Relaxed structures from a DFT study of interstitial H in amorphous In-Ga-Zn oxide (In:Ga:Zn = 5:1:3)

They can include metastable forms and reference structures, such as a clean host or a free molecule. Learned potentials proposed many of the starting structures, and made any amorphous part.

A periodic cell (Ga8HIn40O96Zn24, charge +1), relaxed in r2SCAN:
169
Lattice="12.9704 0 0 0 12.9704 0 0 0 12.9704" pbc="T T T"
O 5.804 4.251 0.075
O 10.73 7.058 0.084
O 10.402 2.786 0.243
O 0.326 4.532 0.177
O 10.556 9.965 0.436
Zn 12.252 11.233 0.441
In 11.153 4.938 0.539
Zn 4.151 4.327 0.98
O 3.018 5.985 1.001
O 11.027 12.742 0.956
O 2.312 0.709 1.116
O 7.572 1.632 1.074
In 1.142 2.714 1.103
In 4.107 7.788 1.121
Zn 4.35 0.744 1.157
In 7.512 4.351 1.159
O 5.901 8.943 1.221
In 2.86 11.142 1.246
O 2.634 9.131 1.548
O 4.801 11.822 1.488
Zn 7.534 7.859 1.599
Zn 9.368 2.174 1.745
O 0.732 11.272 1.774
In 6.585 10.756 1.981
In 0.623 9.027 2.155
Ga 10.21 9.772 2.198
O 7.377 6.128 2.306
O 10.527 5.34 2.511
O 12.901 1.775 2.631
O 8.456 9.307 2.62
In 11.433 0.218 2.87
O 4.928 1.389 2.931
O 8.147 3.44 2.866
O 1.84 3.781 2.878
O 4.473 4.407 2.874
O 0.711 7.032 2.854
In 1.418 0.15 3.024
Zn 6.967 1.641 2.996
O 11.55 8.81 3.039
O 7.04 12.502 3.028
In 2.436 5.83 3.096
O 4.326 7.145 3.173
O 10.381 11.248 3.341
O 9.776 1.287 3.434
Zn 5.751 5.764 3.392
O 2.976 11.805 3.448
In 11.789 6.537 3.733
In 3.604 2.765 3.813
In 4.938 12.408 3.876
In 8.881 5.092 4.042
O 5.614 10.363 4.013
In 8.702 12.395 4.175
O 0.872 9.709 4.311
O 12.789 12.436 4.271
In 0.428 2.968 4.446
O 2.059 1.515 4.502
In 4.844 8.506 4.646
O 12.29 4.689 4.714
In 8.69 8.815 4.704
In 11.918 10.448 4.746
O 6.818 5.177 4.874
O 9.754 6.899 4.875
O 7.406 1.453 5.026
O 6.861 8.012 5.036
Zn 2.29 10.951 5.004
O 2.234 6.234 5.197
O 8.101 10.763 5.443
In 1.427 8.116 5.512
In 9.88 1.922 5.58
O 4.512 3.071 5.672
O 12.505 7.209 5.727
O 3.302 9.434 5.688
O 10.087 12.803 5.661
O 8.935 3.753 5.827
In 6.627 3.323 5.891
O 10.354 9.459 5.907
O 12.028 2.017 5.954
Zn 6.247 10.721 5.983
O 5.204 12.486 5.997
In 0.053 0.216 6.281
O 1.503 3.632 6.25
In 6.698 6.58 6.522
O 4.686 7.28 6.507
Zn 10.802 7.636 6.548
O 1.957 12.19 6.479
In 0.155 5.25 6.559
Zn 6.831 0.478 6.68
O 12.338 11.213 6.718
Zn 3.262 6.042 6.812
Ga 3.118 3.07 6.876
In 9.657 11.235 6.937
Zn 3.725 12.713 7.381
O 1.552 8.86 7.498
O 6.728 4.794 7.609
O 5.798 9.977 7.72
O 9.766 1.821 7.806
O 6.851 2.137 7.754
In 3.781 9.164 7.817
O 7.911 12.246 7.83
O 3.002 1.587 7.921
Zn 8.511 3.387 7.882
In 1.053 10.871 7.938
O 3.552 4.54 8
O 11.841 4.488 8.082
O 1.29 6.218 8.098
O 7.876 7.459 8.101
O 0.159 0.862 8.431
In 11.699 2.445 8.36
O 11.109 7.605 8.44
O 3.009 11.014 8.711
O 10.475 11.853 8.68
Zn 5.219 4.655 8.874
Zn 6.475 8.498 8.928
O 4.969 12.845 8.989
In 0.48 7.947 9.087
Ga 1.675 1.628 9.179
O 4.658 7.836 9.211
O 9.19 4.405 9.345
Zn 2.022 4.878 9.299
Zn 7.84 5.859 9.321
In 6.581 11.385 9.252
In 9.216 0.41 9.382
Zn 5.972 1.5 9.364
Zn 9.42 8.478 9.423
In 10.933 5.742 9.513
O 0.209 10.081 9.697
O 1.043 3.266 9.763
O 7.782 9.661 10.11
O 7.314 0.201 10.33
O 10.68 1.833 10.349
O 4.917 2.94 10.318
O 6.256 5.401 10.316
In 11.544 11.219 10.256
O 9.265 6.818 10.43
O 2.092 8.347 10.462
In 3.728 11.942 10.493
O 2.566 0.909 10.7
Ga 3.625 7.367 10.669
O 2.872 5.668 10.843
O 12.37 7.188 10.812
O 5.303 10.66 10.793
O 10.554 9.405 10.88
In 9.502 3.438 11.25
Ga 6.245 3.892 11.318
O 11.33 4.579 11.264
H 12.95 6.627 11.344
O 9.859 12.312 11.288
O 7.589 2.651 11.351
Zn 12.921 3.464 11.36
Ga 3.753 2.146 11.543
Zn 1.394 9.813 11.464
O 12.658 12.189 11.712
In 6.204 9.316 12.034
In 9.023 10.495 11.989
O 4.674 7.859 12.088
O 2.451 11.361 12.087
Zn 1.359 0.16 12.227
In 11.24 0.888 12.221
Ga 9.07 6.849 12.227
Ga 11.537 8.489 12.23
O 4.924 0.914 12.301
In 7.068 0.588 12.359
O 0.209 1.816 12.381
Zn 2.027 5.242 12.48
O 8.853 5.069 12.703
O 8.046 8.304 12.68
O 2.935 3.249 12.796
O 0.108 9.234 12.892
O 7.328 11.257 12.941

A periodic cell (Ga8HIn40O96Zn24, charge +1), relaxed in HSE06:
169
Lattice="12.9704 0 0 0 12.9704 0 0 0 12.9704" pbc="T T T"
O 5.831 4.24 0.079
O 10.729 7.059 0.094
O 10.408 2.786 0.227
O 0.325 4.529 0.174
O 10.552 9.979 0.445
In 11.155 4.936 0.53
Zn 12.266 11.24 0.45
Zn 4.172 4.339 0.974
O 3.044 6.003 0.997
O 11.072 12.766 0.967
O 2.298 0.721 1.136
O 7.595 1.52 1.094
In 1.141 2.718 1.104
In 4.115 7.813 1.119
Zn 4.332 0.742 1.171
In 7.526 4.433 1.153
O 5.903 8.966 1.209
In 2.842 11.141 1.259
O 2.629 9.133 1.543
O 4.771 11.82 1.501
Zn 7.547 7.904 1.596
Zn 9.352 2.16 1.72
O 0.744 11.262 1.794
In 6.554 10.774 1.969
In 0.631 9.021 2.176
Ga 10.234 9.781 2.207
O 7.367 6.169 2.289
O 10.559 5.332 2.511
O 12.921 1.786 2.646
O 8.487 9.321 2.631
O 8.168 3.461 2.807
O 0.706 7.019 2.835
In 11.45 0.242 2.877
O 4.909 1.382 2.95
O 1.849 3.793 2.873
O 4.478 4.415 2.873
In 1.434 0.168 3.044
Zn 6.96 1.626 2.987
O 11.572 8.827 3.043
In 2.442 5.842 3.066
O 7.027 12.469 3.063
O 4.346 7.164 3.161
O 10.41 11.259 3.343
O 9.775 1.274 3.431
Zn 5.766 5.771 3.389
O 2.97 11.815 3.471
In 11.81 6.52 3.74
In 3.61 2.783 3.811
In 4.932 12.405 3.888
In 8.92 5.062 4.04
O 5.591 10.358 4.02
In 8.722 12.363 4.142
O 0.875 9.673 4.35
O 12.802 12.444 4.267
In 0.438 2.985 4.446
O 2.067 1.545 4.51
O 12.286 4.681 4.734
In 4.874 8.494 4.652
In 8.72 8.813 4.692
In 11.94 10.462 4.75
O 6.865 5.166 4.852
O 9.767 6.889 4.863
O 7.343 1.5 5.003
O 6.901 8.02 5.024
Zn 2.309 10.91 5.009
O 2.283 6.255 5.154
O 8.111 10.753 5.434
In 9.903 1.91 5.571
In 1.431 8.086 5.559
O 4.478 3.172 5.671
O 12.517 7.18 5.728
O 3.315 9.386 5.711
O 10.035 12.806 5.659
O 8.963 3.727 5.81
O 12.038 1.986 5.925
In 6.616 3.333 5.885
O 10.37 9.477 5.896
Zn 6.255 10.727 5.98
O 5.205 12.49 5.993
In 0.097 0.224 6.276
O 1.485 3.663 6.254
In 6.777 6.573 6.49
O 4.778 7.245 6.463
Zn 10.824 7.654 6.543
O 1.966 12.168 6.483
In 0.091 5.219 6.606
Zn 3.453 5.918 6.602
Zn 6.841 0.491 6.659
O 12.352 11.243 6.712
Ga 3.087 3.079 6.878
In 9.632 11.242 6.925
Zn 3.726 12.717 7.379
O 1.55 8.842 7.524
O 6.725 4.791 7.576
O 6.836 2.143 7.741
O 5.778 9.987 7.718
O 9.753 1.779 7.805
In 3.767 9.18 7.826
O 7.884 12.234 7.829
O 2.99 1.599 7.912
Zn 8.517 3.367 7.871
In 1.042 10.852 7.931
O 3.538 4.577 7.976
O 11.761 4.419 8.076
O 7.859 7.444 8.108
O 1.063 6.193 8.199
O 0.169 0.892 8.423
In 11.663 2.399 8.377
O 11.065 7.588 8.443
O 2.982 11.004 8.723
O 10.425 11.793 8.693
Zn 5.221 4.652 8.855
Zn 6.455 8.499 8.902
O 4.949 12.835 8.998
In 0.457 7.962 9.129
Ga 1.679 1.651 9.19
O 4.625 7.858 9.2
Zn 5.96 1.489 9.347
O 9.176 4.384 9.349
Zn 2.019 4.932 9.289
Zn 7.838 5.844 9.324
In 6.562 11.384 9.255
In 9.206 0.378 9.385
Zn 9.405 8.463 9.442
In 10.925 5.725 9.498
O 0.182 10.088 9.684
O 1.089 3.284 9.789
O 7.745 9.654 10.12
O 7.312 0.202 10.329
O 4.923 2.929 10.323
O 6.254 5.375 10.307
In 11.524 11.208 10.265
O 10.665 1.81 10.35
O 9.264 6.796 10.43
O 2.072 8.364 10.484
In 3.708 11.925 10.487
O 2.575 0.911 10.699
Ga 3.613 7.397 10.674
O 2.87 5.7 10.845
O 12.34 7.215 10.842
O 5.298 10.683 10.804
O 10.533 9.409 10.902
In 9.511 3.433 11.249
Ga 6.25 3.877 11.318
O 11.329 4.578 11.25
O 9.859 12.305 11.294
O 7.604 2.653 11.383
Zn 12.93 3.469 11.36
H 12.909 6.641 11.362
Ga 3.756 2.147 11.549
Zn 1.376 9.823 11.488
O 12.648 12.185 11.701
In 6.213 9.331 12.023
In 9.022 10.502 12.008
O 4.67 7.894 12.086
O 2.448 11.372 12.097
Zn 1.354 0.167 12.222
In 11.246 0.885 12.22
Ga 9.082 6.854 12.222
Ga 11.527 8.497 12.249
In 7.059 0.606 12.345
O 4.934 0.947 12.33
O 0.205 1.817 12.388
Zn 2.042 5.246 12.486
O 8.876 5.075 12.7
O 8.046 8.297 12.669
O 2.943 3.252 12.804
O 0.093 9.245 12.913
O 7.321 11.236 12.939

A periodic cell (Ga8HIn40O96Zn24, charge +1), relaxed in r2SCAN:
169
Lattice="12.9704 0 0 0 12.9704 0 0 0 12.9704" pbc="T T T"
O 5.693 4.295 0.024
O 10.713 6.995 0.022
O 10.284 2.783 0.214
O 0.158 4.709 0.28
In 10.976 4.876 0.528
Zn 0.916 6.516 0.501
O 10.687 10.055 0.515
Zn 12.093 11.423 0.523
Zn 3.953 4.491 0.787
O 2.845 6.147 0.87
O 7.498 1.584 1.039
O 10.911 12.947 1
O 2.32 0.525 1.071
Zn 4.368 0.726 1.109
In 1.097 2.889 1.055
In 7.405 4.312 1.117
In 4.107 7.861 1.094
O 5.925 8.957 1.226
In 2.82 11.194 1.241
O 4.801 11.812 1.523
Zn 7.548 7.862 1.614
O 2.624 9.175 1.577
Zn 9.304 2.071 1.705
O 0.621 11.175 1.708
In 6.597 10.765 1.989
In 0.582 9.057 2.168
Ga 10.238 9.762 2.227
O 7.355 6.112 2.254
O 10.44 5.33 2.517
O 0.636 6.917 2.531
O 12.938 1.799 2.593
O 8.474 9.316 2.62
O 4.381 4.514 2.722
O 8.069 3.4 2.814
O 1.812 3.841 2.843
In 11.446 0.265 2.926
O 4.914 1.397 2.879
In 1.443 0.225 3.022
Zn 6.953 1.62 2.992
O 7.048 12.496 3.045
In 2.482 5.867 3.079
O 4.309 7.186 3.128
O 11.547 8.762 3.076
Zn 5.73 5.787 3.327
O 10.423 11.261 3.348
O 9.756 1.294 3.449
O 2.925 11.808 3.453
In 3.628 2.832 3.706
In 11.739 6.532 3.691
In 4.905 12.417 3.855
In 8.829 5.068 3.994
O 5.588 10.377 4.02
In 8.716 12.388 4.192
O 0.863 9.678 4.314
O 12.84 12.446 4.269
In 0.438 2.989 4.423
O 2.118 1.583 4.463
In 4.804 8.525 4.635
O 12.282 4.706 4.671
In 8.656 8.806 4.709
O 6.767 5.144 4.805
O 9.715 6.89 4.844
In 11.92 10.453 4.761
O 6.822 7.973 4.944
O 7.407 1.419 5.028
Zn 2.25 10.979 5.026
O 2.205 6.31 5.119
O 8.094 10.758 5.444
In 9.885 1.917 5.58
O 4.509 3.07 5.585
In 1.406 8.155 5.614
O 12.489 7.213 5.684
O 3.275 9.462 5.713
O 10.128 12.781 5.671
O 8.913 3.74 5.785
O 12.039 2.014 5.887
In 6.62 3.296 5.854
O 10.351 9.462 5.871
Zn 6.232 10.753 5.955
O 5.179 12.506 5.984
O 1.515 3.678 6.194
In 0.019 0.213 6.315
In 0.127 5.258 6.525
In 6.653 6.55 6.455
O 4.648 7.278 6.461
Zn 10.735 7.597 6.496
O 1.934 12.2 6.519
Zn 6.826 0.463 6.687
O 12.365 11.19 6.741
Ga 3.116 3.038 6.793
Zn 3.222 6.035 6.761
In 9.673 11.205 6.947
Zn 3.722 12.719 7.402
O 6.717 4.755 7.532
O 1.564 8.864 7.58
O 6.83 2.121 7.747
O 5.823 10.002 7.691
O 9.763 1.804 7.784
In 3.821 9.189 7.817
O 7.942 12.239 7.826
O 2.971 1.598 7.898
Zn 8.479 3.369 7.856
O 3.578 4.504 7.908
O 1.394 6.211 8
O 7.845 7.409 7.987
In 1.055 10.869 8.012
O 11.886 4.503 8.09
O 0.126 0.927 8.44
In 11.646 2.483 8.408
O 10.934 7.614 8.362
O 3.03 11.011 8.725
O 10.511 11.763 8.712
Zn 5.228 4.612 8.807
Zn 6.566 8.521 8.865
O 4.976 12.84 9.001
Ga 1.663 1.658 9.183
Zn 2.052 4.833 9.193
Zn 7.852 5.863 9.248
In 0.618 7.868 9.176
O 4.755 7.858 9.157
In 6.598 11.38 9.246
O 9.2 4.407 9.281
In 9.253 0.341 9.377
Zn 5.989 1.494 9.381
Zn 9.467 8.499 9.409
In 10.962 5.783 9.522
O 1.102 3.307 9.82
O 0.296 10.053 9.825
O 7.84 9.646 10.068
O 6.262 5.377 10.236
O 7.346 0.179 10.316
O 10.615 1.806 10.325
O 4.873 2.908 10.311
In 11.584 11.168 10.328
O 9.212 6.828 10.407
O 2.238 8.252 10.508
In 3.741 11.931 10.525
O 3.225 5.574 10.623
O 12.448 6.956 10.611
Ga 3.824 7.374 10.642
O 2.524 0.87 10.687
O 5.327 10.638 10.782
O 10.658 9.319 10.951
In 9.419 3.44 11.186
O 11.243 4.515 11.25
O 7.516 2.648 11.331
Ga 6.185 3.905 11.284
O 9.901 12.248 11.309
Zn 0.003 3.672 11.392
Ga 3.732 2.089 11.535
H 2.994 5.254 11.506
Zn 1.489 9.652 11.569
O 12.638 12.252 11.786
Ga 11.745 8.089 11.928
In 6.281 9.348 12.036
O 4.814 7.813 12.098
In 9.135 10.42 12.076
O 2.436 11.273 12.079
Zn 1.341 0.194 12.244
O 4.889 0.785 12.222
In 11.238 0.983 12.206
Ga 9.035 6.849 12.2
In 7.057 0.519 12.334
O 0.196 1.941 12.373
O 8.751 5.071 12.675
O 8.108 8.357 12.704
O 2.925 3.134 12.817
O 0.338 8.46 12.903
O 7.373 11.223 12.934

A periodic cell (Ga8HIn40O96Zn24, charge +1), relaxed in HSE06:
169
Lattice="12.9704 0 0 0 12.9704 0 0 0 12.9704" pbc="T T T"
O 5.707 4.301 0.031
O 10.727 6.983 0.005
O 10.296 2.79 0.206
O 0.149 4.712 0.287
In 10.974 4.875 0.528
Zn 0.925 6.515 0.524
O 10.674 10.077 0.538
Zn 12.092 11.43 0.528
Zn 3.961 4.486 0.797
O 2.863 6.157 0.879
O 10.954 0.005 1.013
O 2.309 0.485 1.082
Zn 4.353 0.708 1.12
O 7.529 1.457 1.063
In 1.092 2.904 1.056
In 7.411 4.395 1.116
In 4.111 7.88 1.095
O 5.927 8.972 1.215
In 2.795 11.192 1.248
O 4.774 11.797 1.542
Zn 7.558 7.901 1.613
O 2.618 9.175 1.564
Zn 9.291 2.063 1.684
O 0.617 11.136 1.701
In 6.568 10.774 1.98
In 0.585 9.05 2.179
Ga 10.255 9.762 2.247
O 7.348 6.151 2.251
O 10.457 5.329 2.521
O 0.647 6.92 2.542
O 12.965 1.811 2.592
O 8.496 9.323 2.641
O 4.385 4.524 2.736
O 8.075 3.415 2.756
O 1.828 3.853 2.832
In 11.463 0.297 2.936
O 4.899 1.383 2.89
In 1.463 0.25 3.039
Zn 6.947 1.598 2.981
In 2.499 5.875 3.077
O 4.32 7.201 3.122
O 11.561 8.753 3.075
O 7.035 12.454 3.082
Zn 5.739 5.799 3.336
O 9.753 1.281 3.447
O 10.45 11.27 3.353
O 2.915 11.817 3.469
In 3.644 2.84 3.706
In 11.745 6.529 3.698
In 4.897 12.403 3.861
In 8.852 5.046 3.991
O 5.56 10.361 4.027
In 8.733 12.363 4.165
O 0.846 9.668 4.34
O 12.854 12.458 4.255
In 0.455 3.011 4.41
O 2.129 1.613 4.46
O 12.298 4.714 4.675
In 4.808 8.51 4.651
In 8.661 8.8 4.711
O 6.803 5.136 4.793
O 9.716 6.888 4.828
In 11.927 10.48 4.77
O 7.359 1.452 5.004
O 6.83 7.983 4.965
Zn 2.251 10.959 5.03
O 2.227 6.338 5.099
O 8.101 10.752 5.44
In 9.915 1.909 5.573
O 4.504 3.096 5.581
In 1.391 8.143 5.623
O 12.491 7.191 5.697
O 3.271 9.437 5.724
O 10.082 12.786 5.671
O 12.055 1.986 5.799
In 6.619 3.295 5.839
O 8.939 3.714 5.761
O 10.357 9.482 5.861
Zn 6.235 10.751 5.944
O 5.178 12.505 5.976
O 1.518 3.699 6.186
In 0.055 0.237 6.306
In 6.661 6.535 6.444
O 4.669 7.25 6.445
In 0.111 5.242 6.541
Zn 10.737 7.61 6.484
O 1.931 12.193 6.525
Zn 6.832 0.47 6.665
Zn 3.228 6.027 6.743
O 12.367 11.238 6.736
Ga 3.111 3.047 6.784
In 9.653 11.215 6.938
Zn 3.721 12.73 7.394
O 6.725 4.735 7.5
O 1.545 8.867 7.577
O 6.829 2.117 7.741
O 5.805 10.018 7.689
O 9.782 1.786 7.786
Zn 8.485 3.352 7.84
In 3.81 9.216 7.81
O 7.926 12.233 7.83
O 2.96 1.609 7.887
O 3.585 4.503 7.905
O 1.384 6.21 7.995
O 7.801 7.382 7.993
In 1.036 10.862 8.003
O 11.884 4.48 8.104
O 0.127 0.984 8.423
O 10.861 7.586 8.35
In 11.618 2.484 8.468
O 3.001 11.003 8.727
O 10.472 11.716 8.723
Zn 5.251 4.577 8.785
Zn 6.542 8.527 8.842
O 4.957 12.826 9.008
O 4.719 7.889 9.144
Ga 1.669 1.681 9.187
Zn 2.077 4.846 9.194
Zn 7.854 5.845 9.247
In 0.655 7.866 9.184
In 6.586 11.381 9.247
O 9.201 4.382 9.281
In 9.251 0.317 9.379
Zn 5.978 1.477 9.365
Zn 9.439 8.488 9.427
In 10.95 5.782 9.51
O 1.138 3.322 9.847
O 0.275 10.06 9.81
O 7.801 9.635 10.068
O 6.268 5.337 10.225
O 7.349 0.183 10.314
O 10.599 1.79 10.339
O 4.883 2.887 10.329
In 11.565 11.154 10.335
O 9.206 6.809 10.411
O 2.231 8.266 10.522
In 3.721 11.908 10.512
O 3.225 5.611 10.633
O 12.435 6.969 10.568
Ga 3.823 7.405 10.644
O 2.528 0.869 10.684
O 5.327 10.661 10.792
O 10.645 9.316 10.973
In 9.424 3.443 11.194
O 11.242 4.513 11.232
Ga 6.188 3.886 11.295
O 9.9 12.235 11.313
O 7.534 2.653 11.386
Zn 0.007 3.679 11.399
Ga 3.735 2.074 11.549
H 2.99 5.306 11.514
Zn 1.468 9.658 11.582
O 12.624 12.253 11.774
Ga 11.752 8.075 11.909
In 6.292 9.363 12.025
O 4.81 7.849 12.097
In 9.142 10.426 12.107
O 2.435 11.274 12.076
Zn 1.337 0.19 12.239
O 4.903 0.797 12.246
In 11.248 0.985 12.211
Ga 9.048 6.858 12.197
In 7.052 0.521 12.322
O 0.198 1.945 12.383
O 8.769 5.084 12.681
O 8.113 8.356 12.698
O 2.938 3.104 12.851
O 0.328 8.45 12.895
O 7.368 11.202 12.933

A periodic cell (Ga8HIn40O96Zn24, charge +1), relaxed in r2SCAN:
169
Lattice="12.9704 0 0 0 12.9704 0 0 0 12.9704" pbc="T T T"
O 5.76 4.188 0.064
O 10.703 7.002 0.057
O 10.35 2.778 0.241
O 0.296 4.528 0.206
In 11.117 4.912 0.529
O 10.68 10.032 0.52
Zn 12.188 11.32 0.494
Zn 4.095 4.398 0.936
O 2.968 6.038 0.99
O 10.988 12.844 0.994
O 2.291 0.68 1.119
Zn 4.328 0.719 1.104
O 7.536 1.586 1.053
In 1.137 2.73 1.094
In 4.122 7.81 1.134
In 7.46 4.342 1.159
O 5.916 8.948 1.228
In 2.816 11.129 1.228
O 2.604 9.117 1.516
O 4.774 11.807 1.485
Zn 7.546 7.87 1.63
Zn 9.336 2.129 1.732
O 0.683 11.178 1.75
In 6.578 10.752 1.986
In 0.615 8.994 2.227
Ga 10.243 9.776 2.239
O 7.355 6.127 2.29
O 10.507 5.324 2.514
O 12.915 1.781 2.636
O 8.476 9.322 2.629
O 8.107 3.411 2.846
O 4.442 4.442 2.845
In 11.434 0.243 2.917
O 4.899 1.386 2.88
O 1.835 3.786 2.888
O 0.695 7.004 2.885
In 1.43 0.175 3.029
Zn 6.944 1.628 2.982
O 7.028 12.489 3.031
In 2.441 5.844 3.119
O 11.556 8.803 3.106
O 4.314 7.167 3.183
O 9.76 1.293 3.448
Zn 5.738 5.778 3.389
O 10.401 11.269 3.369
O 2.945 11.789 3.449
In 11.768 6.529 3.75
In 3.603 2.776 3.786
In 4.918 12.405 3.839
In 8.876 5.068 4.021
O 5.575 10.357 4.025
In 8.692 12.392 4.184
O 12.83 12.44 4.277
In 0.426 2.992 4.441
O 0.884 9.704 4.368
O 2.063 1.515 4.533
O 12.267 4.694 4.731
In 4.823 8.497 4.693
In 8.674 8.816 4.712
O 6.816 5.152 4.846
In 11.926 10.461 4.768
O 9.736 6.896 4.854
O 7.389 1.436 5.006
O 6.849 7.984 5
Zn 2.306 10.952 5.031
O 2.25 6.267 5.218
O 8.078 10.758 5.453
In 9.905 1.916 5.586
O 4.513 3.063 5.646
In 1.407 8.117 5.594
O 10.072 12.795 5.673
O 8.938 3.736 5.807
O 12.489 7.207 5.768
O 3.297 9.449 5.76
O 12.047 2.012 5.924
In 6.634 3.3 5.871
O 10.358 9.475 5.892
Zn 6.218 10.729 5.973
O 5.216 12.519 5.955
O 1.495 3.657 6.238
In 0.145 0.258 6.275
In 6.686 6.544 6.495
O 4.697 7.281 6.535
Zn 10.74 7.611 6.53
In 0.143 5.259 6.577
O 2.051 12.165 6.573
Zn 6.872 0.46 6.669
O 12.379 11.269 6.71
Ga 3.122 3.132 6.848
Zn 3.23 6.109 6.887
In 9.665 11.219 6.946
Zn 3.791 12.893 7.299
O 6.73 4.747 7.576
O 1.559 8.868 7.593
O 6.872 2.112 7.738
O 5.754 10 7.723
O 9.779 1.807 7.802
O 7.927 12.226 7.834
O 3.001 1.651 7.9
Zn 8.519 3.383 7.869
In 3.753 9.245 7.881
O 3.562 4.55 8.011
In 1.028 10.89 7.965
O 11.848 4.504 8.1
O 1.372 6.227 8.077
O 7.785 7.423 8.083
O 0.175 0.898 8.409
In 11.689 2.466 8.38
O 10.878 7.612 8.396
O 10.481 11.783 8.714
Zn 5.244 4.615 8.848
Zn 6.414 8.456 8.919
O 4.98 12.844 8.913
O 2.847 10.891 9.125
Ga 1.675 1.677 9.164
In 0.574 7.882 9.21
O 4.576 7.88 9.248
In 6.605 11.346 9.247
O 9.197 4.4 9.328
Zn 2.043 4.887 9.33
Zn 7.849 5.847 9.31
In 9.238 0.368 9.383
Zn 6.022 1.502 9.362
Zn 9.363 8.466 9.414
In 10.954 5.781 9.549
O 0.19 10.056 9.704
O 1.026 3.297 9.761
O 7.731 9.593 10.096
O 7.312 0.172 10.314
O 10.651 1.798 10.342
O 4.922 2.931 10.304
O 6.246 5.397 10.296
In 11.517 11.15 10.327
O 9.21 6.811 10.451
In 3.909 12.183 10.618
O 2.554 0.986 10.686
O 12.404 6.99 10.658
Ga 3.646 7.34 10.743
O 2.055 8.288 10.753
Zn 1.856 10.166 10.843
O 5.332 10.716 10.831
O 2.887 5.649 10.892
O 10.568 9.328 10.945
In 9.462 3.428 11.232
O 7.558 2.618 11.311
Ga 6.247 3.896 11.308
O 11.27 4.521 11.287
O 9.848 12.261 11.324
Zn 12.91 3.506 11.362
Ga 3.743 2.203 11.543
O 12.645 12.177 11.745
Ga 11.667 8.121 11.935
In 6.249 9.328 12.02
O 4.756 7.829 12.111
In 9.11 10.424 12.128
O 2.51 11.48 12.088
Zn 1.337 0.193 12.204
O 4.874 0.82 12.196
In 11.224 0.91 12.219
Ga 9.025 6.834 12.241
In 7.085 0.528 12.346
O 0.194 1.833 12.369
Zn 1.87 5.404 12.481
H 0.958 8.488 12.492
O 8.763 5.052 12.684
O 8.09 8.347 12.721
O 2.928 3.224 12.83
O 0.139 8.786 12.935
O 7.361 11.241 12.957
